Relaxed structures: amorphous Hf39Al33La28 oxide

A learned potential made each cell by melting and quenching, and DFT then relaxed it at 0 K.

A cell of the glass, with its volume free (Al12Hf14La10O61), relaxed in r2SCAN+rVV10:
97
Lattice="10.8547 0 0 0 10.8547 0 0 0 10.8547" pbc="T T T"
Hf 8.074 5.463 0.028
Al 0.836 1.067 0.13
La 6.136 2.432 0.375
Hf 4.867 5.913 0.418
O 1.919 3.511 0.518
O 8.232 9.124 0.469
Hf 6.273 8.935 0.558
O 10.552 2.259 0.661
O 8.263 3.23 0.654
Al 0.235 4.089 0.659
O 0.947 5.752 0.978
O 2.086 0.417 1.156
O 6.457 4.876 1.245
O 10.472 8.064 1.204
Hf 1.44 9.227 1.217
O 5.83 0.069 1.532
O 4.035 2.16 1.493
O 3.5 9.289 1.52
O 5.426 7.542 1.74
O 8.71 6.262 1.885
O 8.672 0.468 2.171
O 3.882 5.671 2.23
Hf 3.798 0.311 2.337
Hf 9.213 2.469 2.288
O 10.32 4.219 2.288
Hf 9.278 9.184 2.317
Hf 10.704 6.387 2.575
O 0.173 10.164 2.634
Al 7.1 0.057 2.745
La 2.77 3.798 2.718
O 1.813 7.744 2.664
Hf 3.841 7.767 3.02
O 7.298 9.165 2.991
O 7.302 2.77 3.183
La 7.157 5.509 3.364
O 10.556 1.914 3.829
O 4.544 9.606 3.836
O 2.32 0.577 3.921
O 1.071 5.381 3.902
O 9.874 7.886 3.862
Al 0.526 0.354 3.975
O 4.627 1.849 4.062
O 6.847 0.377 4.442
Al 6.331 2.083 4.503
O 5.921 7.229 4.561
O 8.977 4.994 4.806
O 3.503 6.841 4.848
Hf 6.274 9.201 4.909
Al 3.312 1.425 5.141
Al 1.83 6.413 5.075
O 2.31 2.879 5.335
O 10.786 10.434 5.447
La 10.758 3.584 5.549
O 4.556 4.579 5.813
O 1.16 7.821 5.79
O 8.125 9.033 5.797
Al 5.045 6.3 5.863
Hf 10.157 8.515 5.929
O 6.873 2.502 6.074
Al 2.999 4.09 6.445
O 1.761 5.285 6.427
Al 8.533 5.511 6.413
O 6.819 5.725 6.582
O 3.573 0.819 6.724
O 5.881 9.93 6.816
La 8.093 0.461 6.871
O 9.413 6.907 7.052
O 10.136 1.748 7.196
O 4.747 7.209 7.334
La 1.173 0.259 7.537
O 9.534 4.489 7.516
La 5.887 3.632 7.813
La 2.491 7.593 7.895
O 0.05 9.082 7.903
O 3.286 3.547 8.052
La 6.952 7.864 8.152
Hf 4.63 10.692 8.272
O 2.949 9.778 8.435
Al 10.093 5.838 8.615
O 8.457 9.665 8.628
O 7.211 1.71 8.749
O 0.927 6.09 8.907
La 9.248 2.671 9.233
O 7.4 4.47 9.3
O 1.42 1.677 9.439
O 4.501 1.428 9.518
O 9.065 6.96 9.618
O 5.614 9.474 9.639
Hf 9.89 8.896 9.771
Hf 3.11 2.826 9.868
O 10.005 4.69 10.202
O 3.325 6.536 10.183
O 4.674 4.08 10.328
O 1.315 8.276 10.289
O 6.488 6.967 10.408
Al 1.607 6.55 10.455
O 10.802 10.459 10.657

A cell of the glass, with its volume free (Al12Hf14La10O61), relaxed in r2SCAN+rVV10:
97
Lattice="10.8725 0 0 0 10.8725 0 0 0 10.8725" pbc="T T T"
O 7.656 2.678 0.016
O 10.821 8.929 0.418
O 10.754 3.092 0.469
Hf 6.332 8.947 0.464
O 7.678 10.38 0.502
O 6.309 6.829 0.618
La 2.133 10.165 0.678
Hf 3.312 2.771 0.834
O 5.123 3.892 0.971
O 8.993 4.954 1.035
La 4.096 6.063 0.975
O 4.679 9.832 1.201
O 9.014 1.22 1.695
Hf 8.151 6.661 1.697
Al 10.532 2.006 1.848
La 0.495 5.104 1.838
Al 0.004 8.546 2.186
O 0.915 0.881 2.255
O 3.486 1.277 2.296
O 7.345 8.56 2.252
La 7.285 3.18 2.422
O 2.72 4.119 2.402
O 10.053 7.01 2.363
O 1.757 8.431 2.423
Al 4.913 0.238 2.464
O 6.52 0.855 2.567
Hf 8.184 10.44 2.638
O 7.403 5.535 3.045
O 10.596 3.25 3.112
O 9.957 9.61 3.239
O 4.408 6.328 3.34
Hf 1.964 1.255 3.949
O 5.403 3.355 3.865
O 4.73 10.288 3.967
Hf 3.723 4.554 4.159
La 3.174 8.344 4.305
O 8.36 2.469 4.504
O 7.694 10.076 4.586
Al 10.054 2.76 4.731
O 2.254 10.486 4.848
O 2.594 2.95 4.975
La 6.653 6.366 4.988
O 2.419 5.883 5.147
Al 6.024 10.098 5.09
O 0.374 1.523 5.225
O 5.625 8.431 5.52
O 9.023 6.891 5.735
La 9.576 9.042 5.73
O 4.952 4.84 5.824
La 6.473 2.757 5.874
O 1.278 8.265 5.894
O 10.649 3.919 5.952
O 7.658 4.68 6.21
O 6.054 0.292 6.55
Al 1.703 6.688 6.512
Hf 1.526 2.883 6.761
Hf 9.409 5.273 6.894
O 8.923 0.441 7.012
O 2.852 1.385 7.17
La 1.528 10.267 7.205
Al 5.649 8.419 7.291
O 5.903 6.671 7.537
O 4.068 9.158 7.506
O 0.465 6.098 7.587
Hf 4.45 5.071 7.693
O 7.275 8.995 7.703
Al 7.424 10.731 7.668
O 2.622 4.228 7.798
O 3.008 6.75 7.846
O 0.46 1.584 7.989
Al 9.542 1.665 8.076
O 5.33 3.201 8.078
O 8.916 3.321 8.171
O 10.485 8.991 8.161
La 4.452 0.659 8.543
O 8.924 6.231 8.667
Al 3.485 8.223 9.014
O 7.09 0.768 9.117
O 0.396 3.843 9.052
Hf 1.67 5.524 9.255
Hf 6.868 6.643 9.364
O 2.619 9.802 9.357
O 5.041 5.371 9.61
O 5.295 8.309 9.607
Hf 10.07 7.88 9.696
O 9.776 1.25 9.818
Al 0.542 2.204 9.827
O 7.401 4.838 9.857
Hf 5.963 3.422 10.03
Hf 9.377 4.313 10.011
O 2.639 7.197 10.27
O 0.01 6.052 10.389
O 4.678 1.848 10.495
O 8.197 7.897 10.465
Al 8.197 1.017 10.632
O 2.013 1.584 10.557
O 2.495 4.453 10.776

A cell of the glass, with its volume free (Al12Hf14La10O61), relaxed in r2SCAN+rVV10:
97
Lattice="10.9803 0 0 0 10.9803 0 0 0 10.9803" pbc="T T T"
O 6.682 7.5 0.1
Al 9.822 1.29 0.26
O 5.776 4.96 0.326
Hf 4.869 9.172 0.288
O 6.58 10.259 0.285
O 9.397 10.557 0.26
O 10.069 7.862 0.449
Hf 4.165 3.559 0.483
Al 2.454 6.802 0.6
O 4.077 7.327 0.612
O 2.63 5.062 0.669
Hf 1.002 3.861 1.139
O 10.696 5.424 1.206
O 2.605 2.525 1.256
O 3.837 10.46 1.322
O 10.687 2.289 1.42
La 7.95 3.721 1.619
La 8.187 8.853 1.579
Hf 5.607 6.486 1.732
Al 10.792 7.027 1.818
O 1.464 7.592 1.858
La 5.786 0.834 1.993
O 5.335 3.197 2.24
O 5.596 8.484 2.308
O 8.154 1.669 2.563
O 7.429 6.258 2.609
O 4.262 5.687 2.9
O 10.771 10.612 2.954
La 1.659 1.391 3.118
O 1.183 3.768 3.234
O 9.284 4.514 3.342
O 9.898 7.411 3.292
O 7.806 10.261 3.326
Al 9.287 0.587 3.493
Al 8.741 6.116 3.78
Al 4.867 8.835 3.86
Al 10.611 3.649 4.028
Hf 4.392 4.107 4.045
La 1.131 9 3.997
O 5.064 10.571 4.107
O 10.437 1.91 4.278
O 3.757 2.199 4.283
O 3.402 8.156 4.521
O 6.181 8.432 4.943
O 2.531 10.972 4.949
O 6.072 4.379 4.972
Al 4.244 0.758 5.217
Hf 7.025 10.341 5.199
O 8.93 0.154 5.287
O 8.501 6.153 5.53
O 6.158 1.211 5.566
O 10.679 4.325 5.626
O 3.591 5.318 5.612
O 1.158 6.848 5.581
Al 2.91 6.942 5.657
O 8.447 3.094 5.816
O 0.495 9.768 6.068
Hf 9.751 1.657 6.331
Hf 6.492 3.025 6.374
Al 0.673 5.437 6.521
Al 9.118 4.701 6.608
La 6.523 6.921 6.605
La 9.842 8.325 6.742
O 0.691 1.567 6.893
O 7.619 9.346 6.876
Hf 1.974 0.002 6.976
O 4.033 0.495 6.986
O 4.509 3.257 7.027
O 3.223 7.105 7.405
O 10.262 6.015 7.462
O 1.658 4.505 7.635
O 7.549 4.511 7.627
Hf 3.649 4.929 7.742
O 9.946 3.33 7.938
O 8.73 1.043 7.991
O 6.431 2.177 8.346
O 5.303 5.864 8.44
O 1.885 9.552 8.376
O 7.847 7.192 8.537
O 2.425 1.359 8.713
Hf 4.372 1.904 8.684
Hf 0.865 2.65 8.731
Al 2.942 8.211 8.772
O 9.94 9.077 8.829
Hf 8.229 2.887 8.962
La 7.888 10.159 9.151
O 3.649 3.719 9.406
O 4.395 8.993 9.356
Hf 6.808 6.006 9.736
La 10.328 6.051 9.815
O 10.971 1.231 9.874
O 1.846 7.405 9.997
O 0.516 4.001 10.142
O 8.33 4.713 10.198
La 0.461 9.701 10.374
O 4.935 1.865 10.665
O 8.325 2.095 10.764

A cell of the glass, with its volume free (Al12Hf15La10O63), relaxed in r2SCAN+rVV10:
100
Lattice="10.9806 0 0 0 10.9806 0 0 0 10.9806" pbc="T T T"
Hf 8.673 5.506 0.078
O 7.372 7.342 0.118
O 7.531 10.696 0.137
Al 1.024 3.809 0.159
O 9.837 7.141 0.18
O 10.688 9.694 0.239
O 4.946 5.973 0.425
Hf 8.808 8.86 0.368
O 3.23 8.123 0.61
Al 5.574 4.214 0.748
O 1.44 0.411 0.801
O 6.04 2.235 0.813
Hf 8.17 1.715 1.043
O 1.457 6.148 1.345
Hf 5.742 10.82 1.337
O 7.03 5.019 1.506
Hf 6.169 6.988 1.798
O 0.741 3.463 1.882
O 9.535 5.236 1.941
La 2.796 1.927 2.049
O 4.393 3.875 2.047
O 9.792 1.065 2.074
O 5.899 8.966 2.061
Hf 0.092 10.418 2.141
O 9.209 9.344 2.218
Hf 2.761 7.278 2.33
O 7.141 0.607 2.548
O 4.351 0.268 2.718
O 8.293 2.985 2.846
Hf 0.334 5.279 2.833
O 1.511 8.855 2.777
O 4.583 6.578 3.046
O 7.513 6.858 3.3
O 0.918 1.033 3.485
Hf 8.284 4.971 3.53
O 2.288 5.392 3.714
Hf 10.191 2.224 3.752
O 10.528 6.963 3.776
Hf 4.358 4.579 3.884
O 10.593 9.982 4.193
La 6.598 1.855 4.315
O 10.37 4.163 4.263
La 8.286 8.879 4.263
O 4.077 2.651 4.421
O 6.334 4.447 4.44
La 4.223 9.794 4.5
O 2.799 7.773 4.641
Hf 0.74 8.229 4.681
O 8.786 1.9 5.128
O 6.499 10.224 5.091
Al 0.747 0.057 5.154
O 2.49 10.945 5.242
Al 2.499 6.147 5.344
O 8.443 5.325 5.62
O 0.101 1.534 5.888
O 3.729 5.068 5.857
O 0.978 6.536 6.021
Al 6.779 5.055 6.139
O 0.665 9.49 6.281
La 2.999 1.949 6.394
O 8.808 8.579 6.521
O 4.685 0.199 6.682
Al 9.468 1.523 6.799
Al 6.394 10.763 6.763
O 5.987 6.407 6.879
O 7.818 0.743 7.047
La 10.298 5.2 7.109
O 6.474 3.737 7.239
Hf 10.346 9.034 7.733
O 2.076 3.582 7.856
O 9.323 2.94 8.047
O 10.04 0.198 8.07
La 4.191 4.814 8.218
O 10.501 7.106 8.292
O 6.443 9.986 8.326
La 7.085 7.604 8.438
O 2.113 0.778 8.797
O 4.151 2.322 8.753
Al 7.299 3.614 8.824
La 3.906 10.155 8.838
Hf 8.111 0.153 9.044
O 8.079 5.286 9.04
O 1.052 9.402 9.049
O 6.985 1.836 9.285
Al 2.379 2.496 9.265
O 4.891 8.027 9.268
O 8.859 9.199 9.293
O 2.84 6.218 9.468
Al 9.911 2.922 9.757
Hf 0.491 0.207 9.964
Al 5.389 2.049 10.035
O 0.612 2.393 9.976
O 5.789 3.938 9.951
La 0.911 7.349 10.219
O 9.485 1.169 10.344
O 10.664 4.652 10.276
Al 4.029 7.071 10.418
O 4.725 0.394 10.613
O 2.704 3.333 10.839
O 8.522 3.399 10.817

A cell of the glass, with its volume free (Al12Hf14La10O61), relaxed in r2SCAN+rVV10:
97
Lattice="10.8847 0 0 0 10.8847 0 0 0 10.8847" pbc="T T T"
Al 5.534 6.933 0.306
Hf 3.174 9.457 0.269
O 4.173 5.82 0.388
O 1.289 6.315 0.38
O 8.722 2.781 0.512
O 2.369 4.03 0.533
La 10.776 4.287 0.839
Al 0.451 0.449 0.944
O 4.559 2.649 0.935
Hf 8.259 0.36 1.183
O 0.811 2.131 1.292
La 8.516 7.623 1.294
O 8.787 5.326 1.507
Hf 5.24 0.936 1.63
Hf 7.508 3.862 1.752
Hf 3.856 4.278 1.843
O 6.277 7.212 1.849
O 2.544 8.389 1.932
Al 1.73 6.849 2.003
O 3.469 10.77 2.026
O 6.474 10.233 2.086
O 9.082 9.608 2.277
O 7.131 1.849 2.382
O 5.754 4.6 2.484
O 0.82 10.633 2.61
O 0.218 6.96 2.842
O 9.605 1.15 2.885
O 2.723 5.713 2.938
O 8.511 3.647 3.445
Hf 2.688 9.787 3.551
O 5.137 0.974 3.728
La 0.848 2.072 3.738
O 3.184 3.18 3.657
Al 8.254 1.892 3.847
Hf 10.121 10.147 3.829
La 5.591 6.605 3.906
O 4.438 8.917 4.128
Hf 6.198 10.058 4.103
O 0.259 4.32 4.169
O 7.254 8.29 4.368
O 0.861 8.962 4.544
O 7.991 0.203 4.573
Al 0.358 7.241 4.555
Al 4.04 1.917 4.723
O 2.669 0.648 4.755
Hf 2.324 4.807 4.843
Hf 9.243 4.469 5.164
O 4.114 5.417 5.329
O 9.778 6.629 5.272
O 10.55 0.476 5.431
O 7.498 5.487 5.395
O 8.779 2.414 5.542
O 1.568 6.569 5.691
Hf 8.107 7.5 6.048
Al 8.857 0.549 6.142
O 4.916 2.607 6.082
O 1.901 3.286 6.125
O 5.714 10.505 6.071
O 8.827 9.361 6.425
O 6.145 7.363 6.765
O 3.199 9.073 6.837
La 1.625 0.107 7.001
O 10.307 4.332 7.048
La 5.265 4.862 7.21
Hf 5.149 9.01 7.156
Hf 2.005 7.625 7.449
Al 0.85 3.295 7.518
O 8.236 0.761 7.776
O 0.575 9.013 7.788
La 5.627 1.405 7.912
O 8.7 6.614 7.959
O 0.258 1.737 8.072
O 3.502 6.38 8.119
O 3.423 0.963 8.163
Al 10.19 5.638 8.227
O 7.22 3.983 8.435
O 6.013 9.923 8.626
O 0.766 6.448 8.657
La 9.233 9.521 8.882
O 4.096 3.859 9.049
La 9.044 2.419 9.133
O 1.35 3.939 9.074
Al 7.856 5.463 9.165
O 9.493 4.887 9.663
Hf 2.85 5.242 9.718
O 2.335 8.249 9.726
Al 0.786 7.529 10.093
La 2.756 1.985 10.174
O 6.847 6.327 10.216
O 10.118 8.091 10.449
Al 6.074 9.994 10.385
O 4.483 0.083 10.681
O 4.995 8.535 10.714
O 7.743 9.441 10.745
O 1.678 10.752 10.729
O 9.866 0.34 10.817
O 6.758 0.868 10.771
